Relaxed crystal structures

Co2O(PO4) (I41/amd), relaxed in r2SCAN:
{"group": "I4_1/amd", "origin": 2, "cell": {"a": 5.334, "c": 12.06}, "sites": [["Co", "8c", 0, 0, 0], ["P", "4b", 0, 0.25, 0.375], ["O", "4a", 0, 0.75, 0.125], ["O", "16h", 0, 0.0077, 0.3066]]}

CaNi2O3(O2) (Pmmn), relaxed in r2SCAN:
{"group": "Pmmn", "origin": 2, "cell": {"a": 3.617, "b": 10.395, "c": 5.426}, "sites": [["Ca", "2a", 0.25, 0.25, 0.0589], ["Ni", "4e", 0.25, 0.6001, 0.5156], ["O", "2b", 0.25, 0.75, 0.6818], ["O", "4e", 0.25, 0.0687, 0.3982], ["O", "4e", 0.25, 0.6793, 0.1911]]}

CuSO4 (Pnma), relaxed in r2SCAN:
{"group": "Pnma", "cell": {"a": 8.386, "b": 6.665, "c": 4.877}, "sites": [["Cu", "4a", 0, 0, 0], ["S", "4c", 0.1837, 0.25, 0.4471], ["O", "4c", 0.1305, 0.25, 0.7305], ["O", "4c", 0.3661, 0.25, 0.4333], ["O", "8d", 0.1334, 0.0652, 0.3059]]}
